Relaxed structures from a DFT study of the Si vacancy at the Si core of the basal 90° Shockley partial in SiC (P63mc)

They can include metastable forms and reference structures, such as a clean host or a free molecule. Learned potentials proposed many of the starting structures, and made any amorphous part.

The defect in the dipole's cell (C448Si447, charge -1, net moment 1 μB), relaxed in r2SCAN:
895
Lattice="19.5527 -20.1928 -1.5565 17.7566 20.1928 1.5522 0 0 12.3107" pbc="T T T"
C 8.892 -5.504 -0.063
C 17.564 -17.968 -0.006
Si 19.356 -17.344 -0.005
C 19.446 -15.451 -0.007
Si 15.927 -14.8 -0.004
Si 21.235 -14.825 -0.01
C 15.964 -12.908 -0.007
C 21.279 -12.921 -0.014
Si 14.198 -12.284 -0.007
Si 19.507 -12.289 -0.012
Si 24.85 -12.309 -0.024
C 14.202 -10.407 -0.01
C 19.52 -10.395 -0.013
C 24.866 -10.397 -0.02
Si 12.428 -9.795 -0.01
Si 17.742 -9.767 -0.011
Si 28.433 -9.76 -0.023
Si 23.087 -9.75 -0.018
C 12.414 -7.919 -0.017
C 17.725 -7.873 -0.012
C 23.085 -7.837 -0.019
C 28.444 -7.834 -0.019
Si 8.885 -7.354 -0.033
Si 14.174 -7.285 -0.012
Si 19.496 -7.238 -0.015
Si 24.87 -7.182 -0.023
Si 30.237 -7.21 -0.016
C 14.135 -5.407 -0.011
C 19.446 -5.348 -0.016
C 24.852 -5.265 -0.026
C 30.267 -5.302 -0.013
Si 10.648 -4.889 -0.02
Si 5.408 -4.811 -0.02
Si 15.881 -4.749 -0.011
Si 21.214 -4.699 -0.022
Si 32.081 -4.694 -0.012
Si 26.648 -4.57 -0.02
C 10.656 -3.057 -0.011
C 5.489 -2.925 -0.018
C 15.782 -2.858 -0.005
C 21.104 -2.806 -0.027
C 32.172 -2.791 -0.008
C 26.626 -2.593 -0.015
Si 13.996 -2.256 -0.001
Si 3.787 -2.238 0.012
Si 19.286 -2.197 -0.016
Si 24.722 -2.075 -0.041
Si 30.384 -2.119 -0.031
C 13.793 -0.368 0.023
C 19.082 -0.312 -0.011
C 35.997 -0.305 0.001
C 4.05 -0.345 0.073
Si 5.928 0.243 0.123
Si 11.997 0.227 0.068
C 27.465 2.175 0.188
C 27.088 0.786 0.848
Si 9.409 0.203 1.2
C 8.073 -3.027 1.362
Si 25.245 0.604 1.359
C 8.968 2.094 1.411
C 20.22 -17.981 1.538
Si 22.029 -17.363 1.538
C 22.112 -15.467 1.53
C 16.797 -15.435 1.534
Si 23.913 -14.851 1.52
Si 18.574 -14.81 1.531
C 13.323 -12.884 1.537
C 18.618 -12.913 1.528
C 23.95 -12.939 1.518
Si 16.851 -12.284 1.53
Si 22.175 -12.293 1.523
C 11.548 -10.412 1.532
C 16.859 -10.399 1.528
C 22.192 -10.392 1.522
C 27.539 -10.409 1.515
Si 9.772 -9.808 1.529
Si 15.083 -9.78 1.529
Si 20.41 -9.759 1.525
Si 25.761 -9.748 1.517
C 9.766 -7.942 1.514
C 15.066 -7.895 1.526
C 20.399 -7.857 1.524
C 25.766 -7.824 1.517
Si 11.532 -7.327 1.528
Si 16.828 -7.257 1.526
Si 22.177 -7.215 1.52
Si 27.551 -7.172 1.515
C 6.257 -5.454 1.516
C 11.513 -5.465 1.529
C 16.779 -5.371 1.527
C 22.136 -5.319 1.516
C 27.558 -5.245 1.517
Si 8.031 -4.877 1.458
Si 13.247 -4.789 1.527
Si 18.536 -4.724 1.523
Si 23.916 -4.652 1.507
Si 29.373 -4.629 1.523
C 2.886 -2.869 1.543
C 13.173 -2.897 1.538
C 18.424 -2.832 1.523
C 23.821 -2.752 1.491
C 29.431 -2.712 1.527
Si 6.373 -2.358 1.526
Si 11.401 -2.313 1.524
Si 16.622 -2.218 1.534
Si 21.979 -2.165 1.506
Si 33.114 -2.175 1.532
Si 27.634 -2.001 1.535
C 21.761 -0.282 1.496
C 33.344 -0.284 1.514
Si 19.939 0.331 1.521
Si 35.143 0.334 1.533
Si 29.871 0.415 1.526
C 14.388 2.176 1.546
C 19.738 2.222 1.535
C 24.906 2.414 1.549
Si 5.176 2.796 1.544
Si 10.754 2.755 1.512
Si 16.162 2.82 1.541
Si 21.482 2.868 1.535
C 5.244 4.697 1.534
C 10.688 4.657 1.528
C 16.07 4.711 1.539
C 21.398 4.755 1.545
Si 7.053 5.307 1.506
Si 12.47 5.313 1.536
Si 17.841 5.355 1.54
C 7.075 7.228 1.522
C 12.444 7.223 1.537
C 17.798 7.251 1.542
Si 10.654 7.852 1.533
Si 16.014 7.869 1.541
Si 21.341 7.891 1.547
C 10.658 9.769 1.537
C 16.007 9.763 1.542
C 21.328 9.77 1.544
C 26.644 9.777 1.544
Si 14.229 10.4 1.54
Si 19.558 10.398 1.543
Si 24.868 10.384 1.544
C 14.252 12.306 1.543
C 19.571 12.289 1.544
C 24.867 12.253 1.537
Si 16.039 12.929 1.545
Si 21.347 12.9 1.542
C 16.095 14.823 1.548
C 21.389 14.783 1.544
Si 17.889 15.45 1.55
C 11.16 -0.423 1.59
C 1.335 -0.317 1.556
C 16.406 -0.332 1.55
Si 3.144 0.302 1.57
Si 14.582 0.283 1.578
C 3.345 2.194 1.553
C 30.076 2.293 1.59
Si 31.843 2.89 1.559
C 31.911 4.776 1.556
C 26.66 4.851 1.594
Si 23.147 5.414 1.558
Si 28.417 5.451 1.566
C 23.116 7.292 1.554
C 28.423 7.319 1.553
Si 26.649 7.914 1.557
C 18.001 17.346 1.557
Si 16.25 17.993 1.555
C 28.024 -0.077 1.664
Si 26.658 2.992 1.65
C 6.744 -0.522 1.759
C 8.278 -0.527 2.471
Si 8.81 -2.358 2.905
Si 8.884 -7.34 3.048
C 8.881 -5.479 3.021
C 24.842 -5.276 3.048
Si 10.621 -4.833 3.049
Si 26.632 -4.597 3.047
C 21.103 -2.807 3.046
C 26.587 -2.662 3.035
Si 24.713 -2.093 3.012
C 24.494 -0.202 2.953
C 30.771 -0.246 3.022
Si 22.61 0.373 3.021
Si 7.939 2.718 2.97
C 7.952 4.64 3.023
C 17.559 -17.966 3.076
Si 19.351 -17.343 3.075
C 19.443 -15.45 3.071
Si 15.94 -14.786 3.075
Si 21.232 -14.823 3.067
C 15.973 -12.899 3.072
C 21.278 -12.92 3.063
Si 14.204 -12.281 3.076
Si 19.506 -12.288 3.066
Si 24.852 -12.31 3.053
C 14.206 -10.406 3.071
C 19.52 -10.395 3.065
C 24.867 -10.397 3.056
Si 12.431 -9.798 3.07
Si 17.741 -9.767 3.067
Si 23.086 -9.752 3.06
Si 28.432 -9.756 3.054
C 12.42 -7.928 3.062
C 17.724 -7.874 3.065
C 23.082 -7.84 3.059
C 28.441 -7.826 3.058
Si 14.176 -7.286 3.064
Si 19.495 -7.238 3.063
Si 24.865 -7.188 3.055
Si 30.233 -7.2 3.064
C 14.138 -5.408 3.062
C 19.446 -5.348 3.061
C 30.259 -5.28 3.071
Si 5.409 -4.817 3.066
Si 15.881 -4.747 3.066
Si 21.214 -4.7 3.054
Si 32.083 -4.695 3.069
C 5.495 -2.939 3.073
C 10.578 -2.937 3.055
C 15.779 -2.854 3.071
C 32.173 -2.801 3.077
Si 3.782 -2.247 3.082
Si 13.988 -2.249 3.081
Si 19.285 -2.197 3.058
Si 30.398 -2.106 3.071
C 13.709 -0.367 3.135
C 3.967 -0.349 3.113
C 19.075 -0.313 3.053
C 35.986 -0.302 3.085
Si 5.762 0.24 3.147
Si 0.49 0.321 3.099
Si 17.269 0.311 3.074
Si 32.528 0.357 3.058
C 6.064 2.131 3.067
C 11.665 2.118 3.083
C 17.079 2.203 3.076
C 22.361 2.254 3.077
C 32.696 2.251 3.091
Si 13.458 2.78 3.086
Si 18.835 2.843 3.072
Si 24.075 2.937 3.103
Si 34.469 2.866 3.086
Si 29.271 3.003 3.124
C 13.379 4.679 3.077
C 18.743 4.731 3.078
C 24.027 4.81 3.108
C 29.295 4.855 3.103
Si 9.757 5.277 3.062
Si 15.16 5.333 3.079
Si 20.503 5.376 3.082
Si 25.779 5.449 3.125
Si 31.063 5.433 3.095
C 9.756 7.206 3.071
C 15.123 7.236 3.079
C 20.462 7.266 3.084
C 25.767 7.317 3.101
Si 7.976 7.863 3.064
Si 13.334 7.858 3.078
Si 18.684 7.879 3.081
Si 23.993 7.909 3.092
Si 29.307 7.915 3.092
C 13.333 9.763 3.079
C 18.672 9.766 3.081
C 23.983 9.776 3.084
Si 11.554 10.416 3.077
Si 16.898 10.399 3.081
Si 22.211 10.393 3.083
C 11.572 12.336 3.082
C 16.919 12.297 3.083
C 22.217 12.274 3.081
Si 13.367 12.949 3.081
Si 18.699 12.919 3.084
Si 23.991 12.87 3.075
C 13.414 14.848 3.085
C 18.753 14.809 3.087
Si 20.537 15.429 3.085
Si 15.22 15.466 3.087
C 15.327 17.364 3.093
Si 18.906 17.98 3.097
Si 11.828 0.218 3.184
C 27.524 2.403 3.203
Si 27.871 0.593 3.496
Si 8.34 0.213 4.293
C 8.059 -3.006 4.496
Si 29.955 0.538 4.509
C 8.795 2.08 4.501
C 20.217 -17.979 4.613
Si 22.025 -17.36 4.613
C 22.111 -15.465 4.605
C 16.794 -15.438 4.615
Si 18.572 -14.813 4.612
Si 23.912 -14.85 4.595
C 13.318 -12.893 4.614
C 18.618 -12.915 4.607
C 23.95 -12.939 4.593
Si 16.851 -12.284 4.611
Si 22.174 -12.295 4.6
C 11.549 -10.412 4.61
C 16.859 -10.399 4.608
C 22.19 -10.394 4.599
C 27.538 -10.411 4.59
Si 9.773 -9.811 4.605
Si 15.083 -9.778 4.609
Si 20.409 -9.759 4.603
Si 25.76 -9.751 4.595
C 9.767 -7.945 4.587
C 15.065 -7.892 4.605
C 20.397 -7.858 4.602
C 25.762 -7.828 4.595
Si 11.531 -7.325 4.592
Si 16.828 -7.256 4.604
Si 22.175 -7.217 4.598
Si 27.545 -7.174 4.597
C 6.258 -5.46 4.598
C 11.511 -5.459 4.582
C 16.779 -5.37 4.604
C 22.135 -5.319 4.594
C 27.536 -5.242 4.602
Si 8.023 -4.868 4.557
Si 13.253 -4.8 4.602
Si 18.536 -4.724 4.601
Si 23.915 -4.657 4.586
Si 29.339 -4.603 4.601
C 2.888 -2.864 4.622
C 13.188 -2.919 4.609
C 18.426 -2.831 4.6
C 23.825 -2.752 4.568
C 29.336 -2.635 4.603
Si 11.42 -2.366 4.624
Si 6.377 -2.299 4.609
Si 16.625 -2.217 4.608
Si 21.971 -2.164 4.582
Si 33.114 -2.176 4.612
C 1.349 -0.316 4.647
C 16.422 -0.331 4.614
C 21.724 -0.285 4.552
C 33.328 -0.283 4.62
Si 14.608 0.285 4.635
Si 19.918 0.331 4.585
Si 35.133 0.335 4.626
Si 25.139 0.398 4.595
C 3.359 2.188 4.637
C 14.404 2.178 4.619
C 19.726 2.222 4.609
C 24.956 2.296 4.638
C 30.134 2.389 4.648
Si 10.685 2.682 4.596
Si 5.195 2.782 4.628
Si 16.169 2.822 4.615
Si 21.469 2.868 4.612
Si 31.881 2.932 4.636
C 10.655 4.617 4.607
C 5.25 4.686 4.614
C 16.075 4.712 4.616
C 21.393 4.755 4.621
C 31.933 4.806 4.632
Si 7.059 5.294 4.585
Si 12.453 5.293 4.613
Si 17.844 5.356 4.617
Si 23.14 5.422 4.632
C 7.077 7.221 4.599
C 12.435 7.213 4.614
C 17.8 7.251 4.619
C 23.112 7.298 4.629
C 28.423 7.318 4.634
Si 10.651 7.853 4.61
Si 16.015 7.869 4.618
Si 21.339 7.893 4.624
Si 26.648 7.915 4.638
C 10.656 9.77 4.613
C 16.008 9.764 4.619
C 21.326 9.771 4.621
C 26.643 9.777 4.622
Si 14.23 10.403 4.617
Si 19.557 10.398 4.621
Si 24.869 10.387 4.621
C 14.253 12.309 4.619
C 19.571 12.288 4.622
C 24.868 12.258 4.614
Si 16.04 12.93 4.622
Si 21.346 12.9 4.621
C 16.095 14.824 4.625
C 21.388 14.781 4.622
Si 17.889 15.452 4.627
C 18 17.35 4.635
Si 16.246 17.994 4.633
Si 27.383 -2.058 4.652
C 6.593 -0.403 4.689
Si 3.171 0.298 4.67
Si 26.664 2.987 4.717
C 26.655 4.846 4.671
Si 28.42 5.448 4.651
C 11.031 -0.536 4.834
C 26.898 -0.23 4.829
C 9.487 -0.555 5.511
Si 8.978 -2.387 5.969
Si 21.233 -14.825 6.146
C 15.964 -12.91 6.149
C 21.278 -12.922 6.141
Si 19.506 -12.29 6.145
Si 24.85 -12.31 6.131
C 14.203 -10.406 6.148
C 19.52 -10.397 6.142
C 24.865 -10.399 6.134
Si 12.428 -9.795 6.148
Si 17.742 -9.767 6.145
Si 23.083 -9.754 6.138
Si 28.433 -9.763 6.13
C 12.414 -7.919 6.139
C 17.724 -7.873 6.143
C 23.077 -7.845 6.137
C 28.443 -7.838 6.131
Si 8.885 -7.354 6.123
Si 14.174 -7.285 6.144
Si 19.494 -7.239 6.141
Si 24.86 -7.196 6.135
Si 30.235 -7.21 6.128
C 8.892 -5.504 6.093
C 14.136 -5.407 6.145
C 19.444 -5.348 6.139
C 24.832 -5.286 6.135
C 30.262 -5.297 6.123
Si 10.648 -4.889 6.136
Si 5.409 -4.811 6.135
Si 15.882 -4.749 6.144
Si 21.212 -4.7 6.134
Si 32.078 -4.692 6.139
C 10.656 -3.057 6.145
C 5.489 -2.925 6.137
C 15.784 -2.857 6.149
C 21.101 -2.805 6.127
C 32.158 -2.788 6.139
Si 19.282 -2.195 6.138
Si 24.654 -2.112 6.146
Si 30.363 -2.113 6.135
C 19.075 -0.31 6.139
C 24.238 -0.259 6.084
C 30.604 -0.221 6.124
Si 22.502 0.355 6.115
Si 32.459 0.366 6.149
C 11.693 2.119 6.139
C 22.344 2.251 6.146
Si 7.951 2.722 6.089
Si 13.471 2.792 6.149
C 7.955 4.643 6.123
Si 9.758 5.281 6.141
C 9.757 7.207 6.147
Si 7.976 7.863 6.141
C 17.559 -17.969 6.155
Si 19.352 -17.345 6.154
C 19.444 -15.452 6.15
Si 15.923 -14.803 6.153
Si 14.198 -12.283 6.152
Si 26.623 -4.622 6.165
C 26.565 -2.699 6.21
Si 13.998 -2.256 6.154
Si 3.787 -2.237 6.167
C 13.795 -0.367 6.178
C 4.05 -0.345 6.228
C 35.988 -0.304 6.161
Si 11.999 0.227 6.224
Si 0.481 0.322 6.174
Si 17.259 0.311 6.157
C 6.095 2.14 6.184
C 17.074 2.203 6.157
C 32.681 2.251 6.175
Si 18.832 2.84 6.153
Si 24.064 2.943 6.158
Si 29.253 2.939 6.205
Si 34.462 2.862 6.171
C 13.384 4.685 6.152
C 18.742 4.729 6.157
C 24.022 4.813 6.163
C 29.285 4.817 6.187
Si 15.163 5.336 6.154
Si 20.502 5.374 6.16
Si 25.778 5.447 6.202
Si 31.052 5.418 6.174
C 15.124 7.238 6.156
C 20.463 7.265 6.162
C 25.765 7.316 6.179
Si 13.334 7.857 6.152
Si 18.684 7.878 6.159
Si 23.993 7.908 6.168
Si 29.306 7.915 6.171
C 13.333 9.762 6.154
C 18.672 9.766 6.16
C 23.983 9.776 6.16
Si 11.554 10.413 6.151
Si 16.898 10.399 6.159
Si 22.211 10.393 6.16
C 11.574 12.33 6.152
C 16.919 12.297 6.16
C 22.217 12.273 6.159
Si 13.368 12.948 6.158
Si 18.699 12.92 6.161
Si 23.992 12.867 6.155
C 13.416 14.846 6.162
C 18.753 14.81 6.164
Si 20.538 15.431 6.164
Si 15.221 15.466 6.164
C 15.327 17.364 6.17
Si 18.908 17.98 6.177
Si 5.928 0.243 6.278
C 27.503 2.357 6.259
Si 27.163 0.538 6.569
Si 9.409 0.203 7.355
C 8.073 -3.027 7.517
Si 25.07 0.549 7.546
Si 8.031 -4.877 7.613
C 8.968 2.094 7.566
C 20.22 -17.982 7.694
Si 22.029 -17.364 7.694
C 22.112 -15.467 7.685
C 16.79 -15.44 7.692
Si 23.913 -14.852 7.676
Si 18.569 -14.813 7.688
C 13.318 -12.895 7.691
C 18.616 -12.916 7.684
C 23.95 -12.94 7.673
Si 16.848 -12.288 7.687
Si 22.174 -12.296 7.678
C 11.548 -10.416 7.688
C 16.858 -10.402 7.684
C 22.19 -10.396 7.677
C 27.539 -10.413 7.67
Si 9.773 -9.811 7.685
Si 15.082 -9.782 7.686
Si 20.408 -9.762 7.681
Si 25.76 -9.755 7.672
C 9.767 -7.944 7.669
C 15.066 -7.896 7.682
C 20.394 -7.861 7.68
C 25.762 -7.836 7.673
Si 11.532 -7.328 7.683
Si 16.828 -7.258 7.682
Si 22.171 -7.223 7.677
Si 27.552 -7.195 7.675
C 6.258 -5.455 7.672
C 11.513 -5.465 7.684
C 16.779 -5.371 7.682
C 22.125 -5.328 7.675
C 27.562 -5.286 7.678
Si 13.247 -4.789 7.683
Si 18.536 -4.724 7.679
Si 23.902 -4.671 7.676
Si 29.386 -4.67 7.679
C 2.885 -2.869 7.698
C 13.174 -2.897 7.693
C 18.426 -2.83 7.68
C 23.788 -2.777 7.673
C 29.454 -2.78 7.685
Si 6.373 -2.358 7.682
Si 11.402 -2.313 7.679
Si 16.623 -2.217 7.69
Si 21.956 -2.169 7.674
Si 33.11 -2.178 7.685
Si 27.652 -2.11 7.736
C 11.161 -0.423 7.745
C 1.335 -0.317 7.71
C 16.409 -0.331 7.708
C 21.705 -0.288 7.674
C 33.32 -0.284 7.684
Si 3.143 0.302 7.725
Si 14.584 0.283 7.734
Si 19.912 0.33 7.687
Si 35.13 0.333 7.695
Si 29.841 0.381 7.739
C 3.345 2.194 7.708
C 14.388 2.176 7.702
C 19.728 2.222 7.691
C 30.058 2.273 7.74
C 24.896 2.4 7.707
Si 5.175 2.796 7.699
Si 10.755 2.755 7.668
Si 16.162 2.819 7.697
Si 21.473 2.867 7.691
Si 31.826 2.881 7.719
C 5.243 4.696 7.689
C 10.688 4.657 7.683
C 16.071 4.71 7.695
C 21.395 4.755 7.7
C 26.655 4.845 7.745
C 31.907 4.77 7.711
Si 7.053 5.307 7.661
Si 12.471 5.313 7.691
Si 17.842 5.354 7.696
Si 23.146 5.415 7.708
Si 28.415 5.444 7.726
C 7.075 7.228 7.677
C 12.444 7.223 7.692
C 17.799 7.25 7.697
C 23.116 7.293 7.706
C 28.423 7.315 7.709
Si 10.654 7.851 7.688
Si 16.014 7.868 7.696
Si 21.341 7.891 7.701
Si 26.649 7.909 7.717
C 10.658 9.767 7.689
C 16.007 9.763 7.697
C 21.328 9.77 7.699
C 26.643 9.775 7.701
Si 14.229 10.4 7.695
Si 19.558 10.398 7.699
Si 24.868 10.383 7.699
C 14.252 12.305 7.696
C 19.572 12.289 7.699
C 24.867 12.252 7.692
Si 16.039 12.929 7.699
Si 21.347 12.9 7.698
C 16.095 14.823 7.702
C 21.389 14.783 7.699
Si 17.889 15.451 7.704
C 18 17.348 7.711
Si 16.247 17.994 7.71
Si 26.661 2.975 7.807
C 6.744 -0.522 7.914
C 28.09 -0.272 7.956
C 8.279 -0.527 8.626
Si 8.81 -2.358 9.06
C 24.425 -0.227 9.137
Si 7.939 2.718 9.125
C 17.557 -17.969 9.23
Si 19.35 -17.345 9.23
C 19.442 -15.451 9.226
Si 15.927 -14.796 9.232
Si 21.231 -14.824 9.222
C 15.967 -12.907 9.228
C 21.277 -12.922 9.219
Si 14.197 -12.29 9.23
Si 19.505 -12.29 9.222
Si 24.852 -12.312 9.209
C 14.204 -10.412 9.226
C 19.519 -10.397 9.221
C 24.866 -10.401 9.213
Si 12.43 -9.8 9.224
Si 17.741 -9.769 9.222
Si 23.084 -9.756 9.216
Si 28.433 -9.764 9.212
C 12.42 -7.929 9.217
C 17.723 -7.875 9.221
C 23.077 -7.848 9.214
C 28.445 -7.841 9.216
Si 8.885 -7.341 9.203
Si 14.176 -7.287 9.219
Si 19.494 -7.24 9.219
Si 24.86 -7.201 9.213
Si 30.239 -7.22 9.217
C 8.881 -5.48 9.176
C 14.138 -5.408 9.218
C 19.443 -5.35 9.218
C 24.833 -5.3 9.21
C 30.275 -5.32 9.22
Si 5.409 -4.817 9.221
Si 10.621 -4.833 9.204
Si 15.881 -4.747 9.222
Si 21.21 -4.703 9.215
Si 32.088 -4.705 9.222
Si 26.626 -4.635 9.205
C 5.495 -2.939 9.228
C 10.578 -2.937 9.21
C 15.779 -2.853 9.227
C 21.096 -2.81 9.215
C 32.191 -2.81 9.226
C 26.579 -2.737 9.185
Si 3.782 -2.248 9.237
Si 13.988 -2.249 9.237
Si 19.281 -2.197 9.222
Si 24.713 -2.111 9.181
Si 30.415 -2.138 9.23
C 19.072 -0.312 9.226
C 30.728 -0.257 9.235
C 35.986 -0.304 9.238
Si 17.267 0.311 9.238
Si 22.588 0.363 9.192
Si 32.496 0.353 9.239
C 6.064 2.13 9.222
C 11.666 2.118 9.239
C 17.078 2.203 9.234
C 22.353 2.251 9.229
Si 13.459 2.78 9.242
Si 18.835 2.842 9.231
Si 34.456 2.862 9.245
Si 24.06 2.957 9.249
C 7.952 4.64 9.178
C 13.379 4.678 9.232
C 18.744 4.731 9.235
Si 9.758 5.277 9.217
Si 15.16 5.333 9.235
Si 20.503 5.376 9.238
C 9.757 7.205 9.226
C 15.123 7.236 9.235
C 20.463 7.266 9.239
Si 7.976 7.862 9.219
Si 13.334 7.857 9.233
Si 18.684 7.879 9.237
Si 23.996 7.902 9.247
Si 29.304 7.908 9.248
C 13.333 9.762 9.234
C 18.672 9.766 9.237
C 23.985 9.771 9.239
Si 11.554 10.413 9.229
Si 16.898 10.399 9.236
Si 22.212 10.391 9.238
C 11.572 12.33 9.228
C 16.918 12.297 9.237
C 22.218 12.273 9.236
Si 13.366 12.947 9.233
Si 18.698 12.919 9.239
Si 23.992 12.869 9.231
C 13.414 14.845 9.234
C 18.752 14.809 9.242
Si 20.537 15.429 9.24
Si 15.219 15.466 9.24
C 15.325 17.365 9.244
C 13.71 -0.367 9.291
C 3.968 -0.349 9.267
Si 5.763 0.24 9.302
Si 11.828 0.218 9.34
Si 0.489 0.32 9.253
C 32.677 2.245 9.252
C 27.493 2.325 9.328
Si 29.213 2.949 9.273
C 24.022 4.823 9.256
C 29.283 4.824 9.259
Si 25.787 5.427 9.287
Si 31.047 5.416 9.25
C 25.77 7.303 9.262
Si 18.905 17.979 9.252
Si 27.612 0.275 9.858
Si 8.34 0.213 10.448
C 23.95 -12.939 10.749
C 27.539 -10.413 10.748
C 9.767 -7.946 10.742
Si 11.531 -7.325 10.746
C 11.511 -5.46 10.737
Si 8.022 -4.868 10.712
Si 23.918 -4.656 10.745
C 8.059 -3.006 10.651
C 23.834 -2.752 10.735
C 29.431 -2.737 10.749
Si 21.981 -2.167 10.745
Si 27.571 -2.038 10.677
C 21.749 -0.286 10.736
Si 25.274 0.509 10.658
Si 29.83 0.506 10.71
C 8.795 2.08 10.656
Si 7.06 5.293 10.74
C 20.219 -17.98 10.767
Si 22.027 -17.36 10.768
C 22.112 -15.465 10.76
C 16.791 -15.44 10.768
Si 18.571 -14.813 10.766
Si 23.913 -14.85 10.751
C 13.31 -12.907 10.771
C 18.617 -12.916 10.762
Si 16.849 -12.286 10.765
Si 22.175 -12.295 10.756
C 11.548 -10.415 10.764
C 16.858 -10.401 10.762
C 22.191 -10.394 10.756
Si 9.773 -9.811 10.759
Si 15.082 -9.78 10.762
Si 20.41 -9.759 10.758
Si 25.761 -9.752 10.751
C 15.065 -7.894 10.76
C 20.398 -7.858 10.757
C 25.765 -7.832 10.752
Si 16.827 -7.257 10.76
Si 22.177 -7.217 10.753
Si 27.549 -7.179 10.755
C 6.258 -5.461 10.753
C 16.778 -5.371 10.76
C 22.136 -5.319 10.752
C 27.553 -5.255 10.754
Si 13.253 -4.8 10.757
Si 18.535 -4.725 10.758
Si 29.373 -4.641 10.752
C 2.888 -2.864 10.777
C 13.187 -2.919 10.765
C 18.423 -2.832 10.76
Si 11.42 -2.366 10.779
Si 6.376 -2.299 10.764
Si 16.623 -2.218 10.766
Si 33.121 -2.18 10.767
C 6.593 -0.403 10.844
C 1.351 -0.317 10.8
C 16.42 -0.332 10.775
C 33.337 -0.288 10.774
Si 3.172 0.297 10.824
Si 14.607 0.285 10.792
Si 19.932 0.33 10.756
Si 35.136 0.333 10.78
C 3.36 2.188 10.792
C 14.404 2.178 10.775
C 19.731 2.221 10.769
C 24.92 2.355 10.778
C 30.086 2.351 10.808
Si 10.685 2.682 10.751
Si 5.196 2.781 10.783
Si 16.17 2.822 10.773
Si 21.475 2.867 10.768
Si 31.839 2.91 10.791
C 10.655 4.617 10.762
C 5.251 4.686 10.769
C 16.075 4.712 10.772
C 21.395 4.755 10.777
C 26.666 4.799 10.844
C 31.916 4.788 10.788
Si 12.453 5.293 10.768
Si 17.844 5.356 10.774
Si 23.141 5.427 10.786
Si 28.414 5.424 10.804
C 7.078 7.22 10.755
C 12.436 7.212 10.77
C 17.8 7.251 10.775
C 23.112 7.3 10.785
C 28.422 7.303 10.79
Si 10.652 7.852 10.765
Si 16.015 7.869 10.773
Si 21.339 7.894 10.779
Si 26.651 7.909 10.793
C 10.659 9.767 10.768
C 16.007 9.764 10.774
C 21.326 9.771 10.777
C 26.644 9.773 10.777
Si 14.23 10.402 10.772
Si 19.557 10.398 10.776
Si 24.87 10.384 10.776
C 14.251 12.308 10.774
C 19.57 12.289 10.777
C 24.869 12.256 10.769
Si 16.039 12.93 10.776
Si 21.346 12.899 10.776
C 16.094 14.824 10.779
C 21.388 14.78 10.777
Si 17.888 15.452 10.782
C 18 17.35 10.789
Si 16.246 17.993 10.787
Si 26.668 2.904 10.862
C 11.03 -0.536 10.989
C 9.486 -0.555 11.666
Si 8.977 -2.387 12.124
C 24.427 -0.209 12.211
Si 7.951 2.722 12.244
C 30.623 -0.229 12.266
Si 0.486 0.321 12.327
Si 17.262 0.31 12.315
Si 22.603 0.368 12.259
Si 32.465 0.361 12.294
C 6.095 2.14 12.339
C 11.692 2.119 12.295
C 17.078 2.203 12.314
C 32.676 2.248 12.324
C 22.36 2.255 12.304
Si 13.47 2.792 12.305
Si 18.837 2.84 12.31
Si 34.458 2.861 12.321
Si 24.066 2.965 12.308
C 7.955 4.643 12.278
C 13.384 4.685 12.308
C 18.744 4.729 12.313
C 24.023 4.827 12.323
C 29.261 4.781 12.346
Si 9.758 5.281 12.297
Si 15.163 5.336 12.309
Si 20.504 5.375 12.316
Si 31.038 5.399 12.328
C 9.758 7.207 12.303
C 15.124 7.238 12.311
C 20.463 7.265 12.318
C 25.769 7.311 12.333
Si 7.976 7.862 12.297
Si 13.335 7.857 12.308
Si 18.684 7.879 12.315
Si 23.995 7.905 12.324
Si 29.303 7.911 12.323
C 13.334 9.761 12.31
C 18.672 9.766 12.315
C 23.984 9.773 12.316
Si 11.555 10.411 12.31
Si 16.898 10.399 12.314
Si 22.212 10.392 12.315
C 11.575 12.326 12.314
C 16.918 12.297 12.315
C 22.217 12.272 12.314
Si 13.368 12.945 12.315
Si 18.698 12.92 12.316
Si 23.992 12.866 12.309
C 13.418 14.843 12.319
C 18.752 14.81 12.319
Si 20.537 15.431 12.319
Si 15.222 15.465 12.32
C 15.332 17.362 12.327
Si 18.908 17.98 12.332
Si 29.216 2.888 12.372
Si 25.784 5.439 12.352
